Relaxed surfaces of IrPd8RhLi10In12 (F-43m)

Miller indices refer to the conventional cell with roughly a = 12.8 Å. A slab's termination, or an adsorbate's site, needn't be the most stable one. Unless it was free, the lattice is the bulk crystal's, which may come from another functional.

A (111) slab (24 In, 2 Ir, 20 Li, 16 Pd and 2 Rh atoms), relaxed in r2SCAN+rVV10 with the first 24 atoms held:
64
Lattice="9.0678 0 0 -4.5339 7.8529 0 0 0 28.2754" pbc="T T F"
Pd 4.534 2.618 11.817
Pd 0 2.664 11.784
Pd -2.226 6.521 11.784
Pd 2.226 6.521 11.784
In 2.175 1.256 12.779
In 6.893 1.256 12.779
In 0 5.235 12.837
In 4.534 5.341 12.779
Pd 0 0 13.668
Li -2.225 3.951 13.702
Li 2.225 3.951 13.702
Li 0 7.805 13.702
Li 0 2.563 14.574
In 4.534 2.618 14.591
Li -2.314 6.571 14.574
Li 2.314 6.571 14.574
Ir 0 5.235 15.518
Pd 2.307 1.332 15.552
Pd 6.76 1.332 15.552
Pd 4.534 5.189 15.552
In 0 0 16.332
In -2.189 3.971 16.412
In 2.189 3.971 16.412
In 0 7.763 16.412
Li 1.941 1.12 7.067
Li 7.127 1.12 7.067
Li 4.534 5.612 7.067
In 0 5.235 7.165
In 4.534 2.618 7.883
Pd -2.237 3.944 8.243
Pd 2.237 3.944 8.243
Pd 0 7.818 8.243
Ir 0 0 8.58
In 0 2.588 8.95
In -2.293 6.559 8.95
In 2.293 6.559 8.95
Li 2.426 1.401 9.727
Li 6.642 1.401 9.727
Li 4.534 5.052 9.727
Rh 0 5.235 10.022
In 4.534 0.009 10.922
In 2.274 3.922 10.922
In 6.793 3.922 10.922
Li 0 0 11.034
Li 0 2.659 17.275
Li -2.232 6.524 17.275
Li 2.232 6.524 17.275
Rh 4.534 2.618 17.43
Li 0 5.235 18.123
In 2.24 1.294 18.297
In 6.827 1.294 18.297
In 4.534 5.266 18.297
Pd 4.534 0.04 19.226
Pd 2.302 3.906 19.226
Pd 6.766 3.906 19.226
Pd 0 0 19.489
In 4.534 2.618 20.195
In 0 2.667 20.164
In -2.224 6.519 20.164
In 2.224 6.519 20.164
Pd 0 5.235 20.523
Li 2.23 1.288 21.248
Li 6.837 1.288 21.248
Li 4.534 5.277 21.248

A (111) slab (24 In, 2 Ir, 20 Li, 16 Pd and 2 Rh atoms), relaxed in r2SCAN+rVV10 with the first 28 atoms held:
64
Lattice="9.0678 0 0 -4.5339 7.8529 0 0 0 29.1135" pbc="T T F"
Li 2.314 1.336 11.778
Li 6.754 1.336 11.778
In 0 5.235 11.796
Li 4.534 5.181 11.778
Ir 0 0 12.723
Pd -2.226 3.95 12.756
Pd 2.226 3.95 12.756
Pd 0 7.806 12.756
In 4.534 2.618 13.536
In 0 2.528 13.617
In -2.345 6.589 13.617
In 2.345 6.589 13.617
Li 2.225 1.285 14.54
Li 6.843 1.285 14.54
Li 4.534 5.284 14.54
Rh 0 5.235 14.574
In 4.534 0.002 15.5
In 2.268 3.926 15.5
In 6.799 3.926 15.5
Li 0 0 15.557
Pd 4.534 2.618 16.425
Pd 0 2.664 16.392
Pd -2.226 6.521 16.392
Pd 2.226 6.521 16.392
In 2.175 1.256 17.388
In 6.893 1.256 17.388
In 0 5.235 17.446
In 4.534 5.341 17.388
Rh 0 0 7.672
In 0 2.64 7.94
In -2.247 6.533 7.94
In 2.247 6.533 7.94
Li 4.534 2.618 8.089
Pd 0 5.235 9.043
Pd 2.209 1.276 9.094
Pd 6.858 1.276 9.094
Pd 4.534 5.302 9.094
In 4.534 0.074 9.867
In 2.331 3.889 9.867
In 6.737 3.889 9.867
In 0 0 10.18
Pd 4.534 2.618 10.768
Li 0 2.605 10.873
Li -2.278 6.551 10.873
Li 2.278 6.551 10.873
Pd 0 0 18.182
Li -2.258 3.932 18.275
Li 2.258 3.932 18.275
Li 0 7.842 18.275
Li 0 2.568 19.177
Li -2.31 6.569 19.177
Li 2.31 6.569 19.177
In 4.534 2.618 19.292
Ir 0 5.235 20.105
Pd 2.285 1.319 20.151
Pd 6.783 1.319 20.151
Pd 4.534 5.215 20.151
In 0 0 20.85
In -2.216 3.956 20.969
In 2.216 3.956 20.969
In 0 7.795 20.969
Li 0 2.547 21.969
Li -2.329 6.58 21.969
Li 2.329 6.58 21.969

A (110) slab (36 In, 3 Ir, 30 Li, 24 Pd and 3 Rh atoms), relaxed in r2SCAN+rVV10 with the first 32 atoms held:
96
Lattice="9.0678 0 0 0 12.8238 0 0 0 25.7664" pbc="T T F"
In 0 1.548 11.718
In 4.534 1.668 11.704
Li 4.534 4.776 11.749
Li 2.225 0 11.754
Li 6.843 0 11.754
Pd 2.226 3.206 11.836
Pd 6.841 3.206 11.836
In 0 4.81 11.794
Li 2.309 6.412 11.837
Li 6.759 6.412 11.837
Pd 2.307 9.618 11.755
Pd 6.76 9.618 11.755
Li 0 11.188 11.843
In 4.534 11.222 11.797
In 4.534 7.96 11.873
In 0 8.08 11.887
Pd 4.534 0 14.063
Pd 0 0.057 14.063
In 2.268 1.602 14.063
In 6.799 1.602 14.063
Rh 0 3.206 14.063
Li 4.534 3.265 14.063
In 2.345 4.864 14.063
In 6.723 4.864 14.063
Pd 0 6.355 14.063
Ir 4.534 6.412 14.063
Li 2.22 8.048 14.063
Li 6.848 8.048 14.063
Pd 0 9.618 14.063
Li 4.534 9.559 14.063
In 2.175 11.156 14.063
In 6.893 11.156 14.063
Li 2.25 6.433 6.789
Li 6.817 6.433 6.789
Li 2.34 0.062 6.944
Li 6.728 0.062 6.944
In 0 8.095 7.07
In 0 4.827 7.207
In 4.534 8.032 7.219
Li 0 11.086 7.208
In 4.534 11.116 7.212
Li 4.534 4.656 7.347
In 0 1.523 7.377
In 4.534 1.759 7.376
Pd 2.169 3.127 7.436
Pd 6.898 3.127 7.436
Pd 2.278 9.542 7.385
Pd 6.789 9.542 7.385
In 2.233 11.299 9.434
In 6.835 11.299 9.434
Li 2.305 1.593 9.507
Li 6.763 1.593 9.507
Li 0 3.172 9.524
In 2.314 4.81 9.488
In 6.754 4.81 9.488
Pd 4.534 6.429 9.509
In 2.272 7.979 9.519
In 6.796 7.979 9.519
Li 0 9.682 9.508
Pd 4.534 12.798 9.532
Pd 4.534 3.298 9.612
Ir 0 12.775 9.564
Pd 0 6.461 9.673
Rh 4.534 9.575 9.663
Li 4.534 4.906 16.219
In 4.534 7.953 16.223
Li 0 11.1 16.245
In 4.534 11.148 16.212
Pd 2.254 3.217 16.335
Pd 6.814 3.217 16.335
In 0 4.789 16.341
Li 2.279 6.467 16.31
Li 6.789 6.467 16.31
In 0 8.098 16.257
Pd 2.273 9.593 16.337
Pd 6.794 9.593 16.337
In 0 1.606 16.431
In 4.534 1.631 16.409
Li 2.177 12.74 16.458
Li 6.891 12.74 16.458
Pd 4.534 3.529 18.236
Ir 0 12.537 18.238
Pd 0 6.494 18.447
Rh 4.534 9.579 18.39
Pd 4.534 12.61 18.372
Pd 4.534 6.433 18.453
Li 2.452 1.521 18.71
Li 6.615 1.521 18.71
In 2.287 4.866 18.698
In 6.781 4.866 18.698
Li 0 3.13 18.847
In 2.351 8.02 18.807
In 6.717 8.02 18.807
Li 0 9.615 18.805
In 2.268 11.203 18.79
In 6.8 11.203 18.79

A (331) slab (48 In, 4 Ir, 40 Li, 32 Pd and 4 Rh atoms), relaxed in r2SCAN+rVV10 with the first 48 atoms held:
128
Lattice="9.0678 0 0 4.5339 19.7628 0 0 0 25.7613" pbc="T T F"
In 6.723 18.256 10.842
In 11.413 18.256 10.842
In 4.534 8.285 10.943
In 9.068 8.405 10.929
Rh 9.068 16.642 11.223
Li 4.534 16.7 11.209
Li 2.309 6.771 11.263
Li 6.759 6.771 11.263
Li 4.534 5.158 11.552
In 9.068 5.201 11.589
In 6.799 15.081 11.591
In 11.336 15.081 11.591
Pd 9.068 13.578 11.945
Pd 2.226 3.65 11.998
Pd 6.841 3.65 11.998
Pd 4.534 13.522 11.958
In 4.534 2.122 12.222
In 9.068 2.009 12.263
In 6.893 11.899 12.341
In 11.243 11.899 12.341
Li 2.225 0.51 12.653
Li 6.843 0.51 12.653
Li 4.534 10.344 12.707
Pd 9.068 10.401 12.694
Li 2.22 8.874 13.054
Li 6.848 8.874 13.054
Li 4.534 18.701 13.115
In 9.068 18.724 13.063
Pd 9.068 7.225 13.442
Ir 4.534 7.281 13.429
Pd 6.841 17.153 13.39
Pd 11.294 17.153 13.39
In 2.345 5.774 13.784
In 6.723 5.774 13.784
In 9.068 15.567 13.885
In 4.534 15.686 13.871
Li 4.534 4.218 14.151
Rh 9.068 4.161 14.165
Li 6.843 14.052 14.205
Li 11.293 14.052 14.205
In 2.268 2.599 14.533
In 6.799 2.599 14.533
Li 9.068 12.439 14.494
In 4.534 12.482 14.531
Pd 4.534 1.04 14.9
Pd 9.068 1.096 14.887
Pd 6.76 10.931 14.94
Pd 11.375 10.931 14.94
Li 7.092 13.905 7.085
Li 11.046 13.904 7.085
Li 4.536 4.187 7.255
In 9.065 4.18 7.317
Pd 2.18 2.525 7.824
Pd 6.884 2.524 7.825
In 6.781 10.863 7.773
In 11.356 10.861 7.77
Pd 4.534 12.349 7.798
In 4.533 1.182 8.006
Ir 9.069 12.215 8.045
Li 6.839 19.22 8.044
Li 11.295 19.221 8.041
In 9.066 0.982 8.056
Li 9.068 9.32 8.15
In 2.376 7.749 8.454
In 6.692 7.748 8.452
Rh 4.535 9.397 8.459
In 9.068 17.599 8.565
In 4.535 14.854 8.654
Li 4.535 17.662 8.686
Pd 4.533 6.272 9.13
Pd 9.069 6.395 9.062
Pd 6.838 16.14 9.148
Pd 11.299 16.141 9.147
In 9.068 14.542 9.264
In 2.306 4.71 9.361
In 6.76 4.71 9.36
Li 6.732 13.036 9.604
Li 11.404 13.033 9.604
Li 9.068 3.023 9.831
Pd 4.532 3.252 9.759
Li 2.322 1.541 10.141
Li 6.745 1.54 10.141
In 4.535 11.409 10.239
Li 9.068 11.382 10.293
Pd 2.271 9.836 10.49
Pd 6.797 9.834 10.49
Pd 9.067 19.7 10.518
Ir 4.534 19.737 10.55
In 4.534 9.291 15.173
In 9.067 9.482 15.191
In 6.736 19.253 15.3
In 11.398 19.256 15.301
Li 2.252 7.894 15.534
Li 6.816 7.894 15.534
Pd 4.531 17.745 15.517
Li 9.068 17.692 15.62
Li 4.534 6.354 15.824
In 9.069 6.216 15.995
Li 6.768 16.091 15.966
Li 11.366 16.089 15.966
Ir 9.068 14.394 16.337
Pd 2.248 4.646 16.39
Pd 6.823 4.645 16.391
Pd 4.534 14.472 16.414
In 4.536 3.119 16.845
In 9.069 3.089 16.757
In 6.797 13.008 16.807
In 11.339 13.009 16.806
Rh 4.533 11.346 16.948
Li 4.536 19.575 17.413
Li 2.282 1.625 17.546
Li 9.068 11.589 17.509
Li 6.79 1.63 17.553
In 9.07 19.726 17.644
Pd 4.535 8.358 17.691
Pd 9.068 8.36 17.656
In 2.322 9.947 17.665
In 6.746 9.95 17.667
Pd 6.907 18.042 17.656
Pd 11.234 18.04 17.655
Pd 4.536 5.485 18.013
In 9.071 16.459 18.046
In 4.537 16.731 18.004
In 2.295 6.866 18.209
In 6.774 6.866 18.205
Li 6.685 15.098 18.636
Li 11.458 15.097 18.637
Li 9.069 5.174 18.715

A (311) slab (36 In, 3 Ir, 30 Li, 24 Pd and 3 Rh atoms), relaxed in r2SCAN+rVV10 with the first 36 atoms held:
96
Lattice="9.0678 0 0 -4.5339 15.0372 0 0 0 26.8087" pbc="T T F"
Rh 0 5.468 11.52
Li 4.534 5.493 11.467
Li -2.309 13.024 11.538
Li 2.309 13.024 11.538
In 4.534 2.679 11.906
In 0 2.64 12.02
In -2.359 10.225 12.062
In 2.359 10.225 12.062
Ir 0 0 12.487
Pd -2.226 7.482 12.47
Pd 2.226 7.482 12.47
Pd 0 15.013 12.539
In 2.268 4.784 12.971
In 6.799 4.784 12.971
Li 4.534 12.247 12.98
In 0 12.302 12.969
Li 2.225 2.013 13.436
Li 6.843 2.013 13.436
Li 0 9.544 13.507
Pd 4.534 9.569 13.453
In 4.534 6.946 13.917
In -2.345 14.377 13.887
In 2.345 14.377 13.887
In 0 6.882 14.02
Pd 0 4.125 14.368
Pd 4.534 4.101 14.42
Pd -2.226 11.656 14.437
Pd 2.226 11.656 14.437
In 4.534 1.369 14.903
Li -2.314 8.9 14.873
Li 2.314 8.9 14.873
Li 0 1.395 14.953
Li 4.534 13.695 15.333
Li 2.225 6.189 15.404
Li 6.843 6.189 15.404
Rh 0 13.67 15.387
In 4.534 14.711 7.126
Li 2.686 6.728 7.226
Li 6.382 6.728 7.226
Li 0 14.941 7.308
In 4.534 9.572 8.104
Rh 4.534 12.23 8.065
In 2.274 2.003 8.276
In 6.794 2.003 8.276
Pd 0 6.784 8.746
Pd -2.33 14.392 8.704
Pd 2.33 14.392 8.704
In 0 4.108 8.92
Li 4.534 4.236 8.912
Ir 4.534 7.117 8.99
In -2.111 11.682 8.956
In 2.111 11.682 8.956
Li -2.013 8.848 9.252
Li 2.013 8.848 9.252
Pd 4.534 1.381 9.547
Li 0 1.283 9.717
In 2.299 6.122 9.984
In 6.769 6.122 9.984
In 0 13.754 10.019
In 4.534 13.709 10.249
Pd 2.221 3.423 10.594
Pd 6.846 3.423 10.594
Pd 0 10.921 10.564
Pd 4.534 10.967 10.607
In 0 8.203 11.044
Li 2.315 0.668 11.068
Li 6.752 0.668 11.068
Li 4.534 8.33 11.151
In 4.534 10.814 15.816
In 2.19 3.371 15.881
In 6.877 3.371 15.881
In 0 10.821 15.991
Pd 2.293 0.687 16.332
Pd 6.775 0.687 16.332
Ir 0 8.185 16.338
Pd 4.534 8.179 16.357
Li 0 5.461 16.74
In -2.2 13.041 16.912
In 2.2 13.041 16.912
In 4.534 5.532 16.964
Pd 0 2.682 17.306
Li 4.534 2.853 17.46
In -2.233 7.546 17.693
In 2.233 7.546 17.693
In 0 0.067 17.807
In 4.534 0.032 17.897
Li -2.397 10.346 17.866
Li 2.397 10.346 17.866
Pd 4.534 12.419 17.907
Pd 2.189 4.851 18.071
Pd 6.878 4.851 18.071
Pd 0 12.326 18.194
Li 2.105 2.015 18.77
Li 6.963 2.015 18.77
Li 0 7.114 19.233
In 0 4.316 19.458
